Relaxed crystal structures

Sc2IrC2 (I4/mmm), relaxed in r2SCAN:
{"group": "I4/mmm", "cell": {"a": 3.326, "c": 12.133}, "sites": [["Sc", "4e", 0, 0, 0.3454], ["Ir", "2a", 0, 0, 0], ["C", "4e", 0, 0, 0.1597]]}

Cr2IrB2 (Cmmm), relaxed in r2SCAN:
{"group": "Cmmm", "cell": {"a": 2.912, "b": 10.865, "c": 3.172}, "sites": [["Cr", "4j", 0, 0.3508, 0.5], ["Ir", "2a", 0, 0, 0], ["B", "4i", 0, 0.2056, 0]]}

Cr2IrB2 (Cmmm), no spin, relaxed in r2SCAN:
{"group": "Cmmm", "cell": {"a": 2.858, "b": 11.415, "c": 2.902}, "sites": [["Cr", "4j", 0, 0.3469, 0.5], ["Ir", "2a", 0, 0, 0], ["B", "4i", 0, 0.205, 0]]}
